Relaxed structures from a DFT study of Rh(CO)3 adsorbed on Rh(111) precovered with 4.0 O per nm²

They can include metastable forms and reference structures, such as a clean host or a free molecule. Learned potentials proposed many of the starting structures, and made any amorphous part.

A slab (C3O7Rh65), relaxed in rev-vdW-DF2 with the first 32 atoms held:
75
Lattice="10.7803 0 0 -5.3901 9.336 0 0 0 25" pbc="T T F"
Rh 0 1.556 6
Rh 2.695 1.556 6
Rh 5.39 1.556 6
Rh 8.085 1.556 6
Rh -1.347 3.89 6
Rh 1.347 3.89 6
Rh 4.043 3.89 6
Rh 6.738 3.89 6
Rh -2.695 6.224 6
Rh 0 6.224 6
Rh 2.695 6.224 6
Rh 5.39 6.224 6
Rh -4.043 8.558 6
Rh -1.348 8.558 6
Rh 1.348 8.558 6
Rh 4.043 8.558 6
Rh 1.347 0.778 8.2
Rh 4.043 0.778 8.2
Rh 6.738 0.778 8.2
Rh 9.433 0.778 8.2
Rh 0 3.112 8.2
Rh 2.695 3.112 8.2
Rh 5.39 3.112 8.2
Rh 8.085 3.112 8.2
Rh -1.347 5.446 8.2
Rh 1.347 5.446 8.2
Rh 4.043 5.446 8.2
Rh 6.738 5.446 8.2
Rh -2.695 7.78 8.2
Rh 0 7.78 8.2
Rh 2.695 7.78 8.2
Rh 5.39 7.78 8.2
Rh 2.694 0.002 10.348
Rh 8.081 0.009 10.334
Rh 6.74 2.331 10.337
Rh 2.683 4.668 10.34
Rh 5.393 0.001 10.404
Rh 1.339 2.332 10.352
Rh 4.048 2.345 10.385
Rh 9.421 2.338 10.417
Rh -2.689 4.664 10.404
Rh -0.029 4.663 10.357
Rh 5.394 4.665 10.353
Rh -1.345 7 10.373
Rh 1.34 7 10.408
Rh 4.034 7.014 10.357
Rh 6.73 6.998 10.369
Rh -5.384 9.334 10.372
Rh 1.333 3.898 12.516
Rh 0.015 1.545 12.587
Rh 5.314 1.547 12.6
Rh 2.705 1.589 12.617
Rh 4.037 3.924 12.568
Rh 6.749 3.921 12.566
Rh -2.742 6.238 12.6
Rh 2.704 6.207 12.59
Rh 5.344 6.22 12.601
Rh -4.079 8.533 12.59
Rh 1.338 8.545 12.579
Rh -1.378 8.591 12.595
Rh 4.068 8.602 12.582
Rh 8.094 1.568 12.709
Rh -1.376 3.947 12.696
Rh 0.04 6.271 12.7
O 6.589 2.408 13.808
O 2.692 9.22 13.844
C 1.37 2.328 13.908
O 4.027 5.439 13.873
O -2.725 7.796 13.852
C -1.532 4.04 14.654
C 0.029 6.522 14.696
Rh 0.395 4.596 14.781
O 1.241 2.583 15.108
O -0.093 7.357 15.514
O -2.227 3.914 15.593

A slab (C3O7Rh65), relaxed in rev-vdW-DF2 with the first 32 atoms held:
75
Lattice="10.7803 0 0 -5.3901 9.336 0 0 0 25" pbc="T T F"
Rh 0 1.556 6
Rh 2.695 1.556 6
Rh 5.39 1.556 6
Rh 8.085 1.556 6
Rh -1.347 3.89 6
Rh 1.347 3.89 6
Rh 4.043 3.89 6
Rh 6.738 3.89 6
Rh -2.695 6.224 6
Rh 0 6.224 6
Rh 2.695 6.224 6
Rh 5.39 6.224 6
Rh -4.043 8.558 6
Rh -1.348 8.558 6
Rh 1.348 8.558 6
Rh 4.043 8.558 6
Rh 1.347 0.778 8.2
Rh 4.043 0.778 8.2
Rh 6.738 0.778 8.2
Rh 9.433 0.778 8.2
Rh 0 3.112 8.2
Rh 2.695 3.112 8.2
Rh 5.39 3.112 8.2
Rh 8.085 3.112 8.2
Rh -1.347 5.446 8.2
Rh 1.347 5.446 8.2
Rh 4.043 5.446 8.2
Rh 6.738 5.446 8.2
Rh -2.695 7.78 8.2
Rh 0 7.78 8.2
Rh 2.695 7.78 8.2
Rh 5.39 7.78 8.2
Rh 0.004 0.007 10.333
Rh 1.35 2.326 10.338
Rh 6.737 2.328 10.322
Rh 5.391 4.668 10.343
Rh 2.699 0.005 10.399
Rh 5.39 0.002 10.42
Rh 8.075 0.006 10.394
Rh -1.339 2.32 10.404
Rh 4.05 2.338 10.393
Rh -2.696 4.669 10.37
Rh -0.002 4.668 10.353
Rh 2.691 4.668 10.352
Rh -1.346 7.019 10.37
Rh 1.352 7.008 10.378
Rh 4.038 7.018 10.36
Rh 6.728 7.01 10.377
Rh -1.349 3.946 12.512
Rh -2.726 6.227 12.538
Rh 0.01 6.185 12.497
Rh 2.72 1.595 12.593
Rh 5.354 1.586 12.605
Rh 8.06 1.575 12.576
Rh 1.297 3.913 12.58
Rh 4.037 3.938 12.563
Rh 6.778 3.911 12.61
Rh 2.697 6.227 12.614
Rh 5.402 6.189 12.588
Rh -4.05 8.517 12.595
Rh 4.032 8.594 12.564
Rh -0.033 1.575 12.741
Rh 1.381 8.534 12.685
Rh -1.393 8.591 12.693
O 1.439 2.427 13.842
O 6.723 2.36 13.827
O 5.38 9.214 13.85
O 4.046 5.459 13.857
Rh -0.043 7.415 14.746
C 1.562 8.603 14.692
C -1.548 8.736 14.689
O 2.242 9.116 15.499
O -2.15 9.322 15.509
C -0.051 6.696 16.517
O -0.054 6.261 17.579

A slab (C3O7Rh65), relaxed in rev-vdW-DF2 with the first 32 atoms held:
75
Lattice="10.7803 0 0 -5.3901 9.336 0 0 0 25" pbc="T T F"
Rh 0 1.556 6
Rh 2.695 1.556 6
Rh 5.39 1.556 6
Rh 8.085 1.556 6
Rh -1.347 3.89 6
Rh 1.347 3.89 6
Rh 4.043 3.89 6
Rh 6.738 3.89 6
Rh -2.695 6.224 6
Rh 0 6.224 6
Rh 2.695 6.224 6
Rh 5.39 6.224 6
Rh -4.043 8.558 6
Rh -1.348 8.558 6
Rh 1.348 8.558 6
Rh 4.043 8.558 6
Rh 1.347 0.778 8.2
Rh 4.043 0.778 8.2
Rh 6.738 0.778 8.2
Rh 9.433 0.778 8.2
Rh 0 3.112 8.2
Rh 2.695 3.112 8.2
Rh 5.39 3.112 8.2
Rh 8.085 3.112 8.2
Rh -1.347 5.446 8.2
Rh 1.347 5.446 8.2
Rh 4.043 5.446 8.2
Rh 6.738 5.446 8.2
Rh -2.695 7.78 8.2
Rh 0 7.78 8.2
Rh 2.695 7.78 8.2
Rh 5.39 7.78 8.2
Rh 2.687 0.005 10.342
Rh 5.39 4.673 10.329
Rh 4.034 7 10.338
Rh 8.092 0.001 10.361
Rh -1.351 2.345 10.396
Rh 1.34 2.338 10.355
Rh 4.053 2.341 10.383
Rh 6.744 2.345 10.356
Rh -2.697 4.675 10.399
Rh -0.02 4.659 10.368
Rh 2.701 4.673 10.398
Rh -1.343 6.993 10.366
Rh 1.337 7.006 10.405
Rh 6.724 6.992 10.372
Rh -5.377 9.323 10.385
Rh -0.011 9.332 10.357
Rh 1.357 3.909 12.533
Rh -0.038 1.53 12.591
Rh 5.369 1.521 12.583
Rh 2.703 1.585 12.609
Rh 8.07 1.557 12.599
Rh 4.054 3.859 12.579
Rh 6.73 3.932 12.576
Rh -2.695 6.256 12.592
Rh 2.665 6.253 12.607
Rh -4.039 8.547 12.581
Rh -1.398 8.572 12.58
Rh 1.31 8.59 12.578
Rh 4.072 8.579 12.588
Rh -1.419 3.903 12.682
Rh 5.357 6.224 12.724
Rh 0.036 6.261 12.695
O 6.72 0.785 13.855
C 1.354 2.306 13.895
O 5.379 4.544 13.862
O 3.926 7.102 13.867
O -2.718 7.804 13.861
C -1.578 3.961 14.64
C -0.016 6.484 14.696
Rh 0.337 4.554 14.776
O 1.21 2.545 15.097
O -0.141 7.31 15.522
O 8.501 3.797 15.57

A slab (C3O7Rh65), relaxed in rev-vdW-DF2 with the first 32 atoms held:
75
Lattice="10.7803 0 0 -5.3901 9.336 0 0 0 25" pbc="T T F"
Rh 0 1.556 6
Rh 2.695 1.556 6
Rh 5.39 1.556 6
Rh 8.085 1.556 6
Rh -1.347 3.89 6
Rh 1.347 3.89 6
Rh 4.043 3.89 6
Rh 6.738 3.89 6
Rh -2.695 6.224 6
Rh 0 6.224 6
Rh 2.695 6.224 6
Rh 5.39 6.224 6
Rh -4.043 8.558 6
Rh -1.348 8.558 6
Rh 1.348 8.558 6
Rh 4.043 8.558 6
Rh 1.347 0.778 8.2
Rh 4.043 0.778 8.2
Rh 6.738 0.778 8.2
Rh 9.433 0.778 8.2
Rh 0 3.112 8.2
Rh 2.695 3.112 8.2
Rh 5.39 3.112 8.2
Rh 8.085 3.112 8.2
Rh -1.347 5.446 8.2
Rh 1.347 5.446 8.2
Rh 4.043 5.446 8.2
Rh 6.738 5.446 8.2
Rh -2.695 7.78 8.2
Rh 0 7.78 8.2
Rh 2.695 7.78 8.2
Rh 5.39 7.78 8.2
Rh 5.392 0 10.345
Rh 9.433 2.328 10.321
Rh 2.693 4.679 10.347
Rh 4.05 6.998 10.339
Rh 2.697 0.018 10.371
Rh 8.089 0.007 10.39
Rh 1.341 2.323 10.373
Rh 4.031 2.325 10.354
Rh 6.751 2.339 10.389
Rh -2.693 4.667 10.361
Rh 0.002 4.656 10.384
Rh 5.383 4.663 10.376
Rh -4.048 7.013 10.389
Rh -1.361 6.992 10.38
Rh 1.339 7.01 10.367
Rh 5.389 9.322 10.409
Rh -0.032 6.179 12.53
Rh -1.376 8.529 12.549
Rh -0.054 1.534 12.594
Rh 5.411 1.575 12.588
Rh 8.071 1.577 12.595
Rh 4.011 3.847 12.562
Rh -1.31 3.89 12.608
Rh 1.351 3.942 12.587
Rh 6.688 3.898 12.584
Rh -2.694 6.205 12.622
Rh 2.631 6.251 12.58
Rh 4.016 8.534 12.572
Rh 1.314 8.569 12.599
Rh 2.652 1.566 12.688
Rh 5.354 6.204 12.691
Rh -4.051 8.612 12.692
O 9.409 2.342 13.849
O 3.901 7.022 13.844
O 2.664 3.186 13.86
O 6.777 5.404 13.878
C -0.006 9.322 13.902
C -4.231 8.622 14.737
Rh -2.412 9.307 14.831
O 5.201 0.065 15.116
O 5.703 8.318 15.492
C 2.49 1.097 16.268
O 2.158 1.855 17.063

A slab (C3O7Rh65), relaxed in rev-vdW-DF2 with the first 32 atoms held:
75
Lattice="10.7803 0 0 -5.3901 9.336 0 0 0 25" pbc="T T F"
Rh 0 1.556 6
Rh 2.695 1.556 6
Rh 5.39 1.556 6
Rh 8.085 1.556 6
Rh -1.347 3.89 6
Rh 1.347 3.89 6
Rh 4.043 3.89 6
Rh 6.738 3.89 6
Rh -2.695 6.224 6
Rh 0 6.224 6
Rh 2.695 6.224 6
Rh 5.39 6.224 6
Rh -4.043 8.558 6
Rh -1.348 8.558 6
Rh 1.348 8.558 6
Rh 4.043 8.558 6
Rh 1.347 0.778 8.2
Rh 4.043 0.778 8.2
Rh 6.738 0.778 8.2
Rh 9.433 0.778 8.2
Rh 0 3.112 8.2
Rh 2.695 3.112 8.2
Rh 5.39 3.112 8.2
Rh 8.085 3.112 8.2
Rh -1.347 5.446 8.2
Rh 1.347 5.446 8.2
Rh 4.043 5.446 8.2
Rh 6.738 5.446 8.2
Rh -2.695 7.78 8.2
Rh 0 7.78 8.2
Rh 2.695 7.78 8.2
Rh 5.39 7.78 8.2
Rh 4.038 2.337 10.332
Rh 9.43 2.336 10.323
Rh -1.353 7.013 10.318
Rh 6.732 7.005 10.348
Rh 0.001 0 10.375
Rh 5.391 0.001 10.391
Rh 1.351 2.336 10.385
Rh 6.734 2.335 10.371
Rh -2.694 4.686 10.397
Rh 0.004 4.669 10.361
Rh 2.696 4.675 10.376
Rh 5.395 4.668 10.373
Rh 1.342 7.013 10.394
Rh 4.029 7.002 10.377
Rh -2.68 9.327 10.403
Rh 2.696 9.333 10.367
Rh 1.341 3.929 12.514
Rh 6.736 3.898 12.497
Rh -0.044 6.172 12.514
Rh 4.02 8.552 12.5
Rh 0.033 1.538 12.629
Rh 2.655 1.534 12.619
Rh 5.405 1.56 12.596
Rh 8.067 1.563 12.588
Rh -1.339 3.87 12.591
Rh 4.043 3.916 12.6
Rh 5.367 6.199 12.582
Rh -1.316 8.539 12.575
Rh -4.059 8.615 12.615
Rh -2.684 6.185 12.738
Rh 2.73 6.206 12.711
Rh 1.38 8.625 12.699
O 4.029 2.334 13.801
O 9.433 2.307 13.826
O 6.631 7.058 13.815
O -1.179 7.066 13.915
C 2.931 6.243 14.735
C 1.485 8.808 14.689
Rh 1.059 6.849 14.83
O 7.089 0.316 15.478
O 3.815 5.997 15.472
C 0.83 6.709 16.708
O 0.732 6.63 17.849

A slab (O4Rh64), relaxed in rev-vdW-DF2 with the first 32 atoms held:
68
Lattice="10.7803 0 0 -5.3901 9.336 0 0 0 25" pbc="T T F"
Rh 0 1.556 6
Rh 2.695 1.556 6
Rh 5.39 1.556 6
Rh 8.085 1.556 6
Rh -1.347 3.89 6
Rh 1.347 3.89 6
Rh 4.043 3.89 6
Rh 6.738 3.89 6
Rh -2.695 6.224 6
Rh 0 6.224 6
Rh 2.695 6.224 6
Rh 5.39 6.224 6
Rh -4.043 8.558 6
Rh -1.348 8.558 6
Rh 1.348 8.558 6
Rh 4.043 8.558 6
Rh 1.347 0.778 8.2
Rh 4.043 0.778 8.2
Rh 6.738 0.778 8.2
Rh 9.433 0.778 8.2
Rh 0 3.112 8.2
Rh 2.695 3.112 8.2
Rh 5.39 3.112 8.2
Rh 8.085 3.112 8.2
Rh -1.347 5.446 8.2
Rh 1.347 5.446 8.2
Rh 4.043 5.446 8.2
Rh 6.738 5.446 8.2
Rh -2.695 7.78 8.2
Rh 0 7.78 8.2
Rh 2.695 7.78 8.2
Rh 5.39 7.78 8.2
Rh 8.08 0.005 10.338
Rh 6.738 2.327 10.342
Rh -0.012 4.673 10.347
Rh 2.699 4.671 10.337
Rh 2.695 0 10.354
Rh 1.345 2.331 10.352
Rh 4.054 2.341 10.383
Rh 9.41 2.319 10.391
Rh 5.392 4.664 10.363
Rh 8.078 4.669 10.386
Rh -1.354 7.008 10.353
Rh 1.359 7.008 10.384
Rh 4.042 7.008 10.362
Rh 6.725 6.997 10.374
Rh 0.003 9.334 10.411
Rh 5.389 9.328 10.382
Rh 0.041 1.557 12.52
Rh 2.684 1.617 12.526
Rh -1.329 3.921 12.513
Rh 1.285 3.867 12.516
Rh 0.043 6.197 12.524
Rh 5.312 1.548 12.606
Rh 3.994 3.893 12.594
Rh 6.78 3.909 12.586
Rh -2.715 6.203 12.605
Rh 2.671 6.187 12.594
Rh 5.35 6.205 12.605
Rh 1.307 8.498 12.604
Rh -4.077 8.556 12.607
Rh -1.363 8.564 12.608
Rh 4.066 8.592 12.584
Rh 8.107 1.57 12.722
O 6.6 2.399 13.821
O -2.71 7.776 13.839
O 2.671 9.199 13.832
O 4.001 5.431 13.857
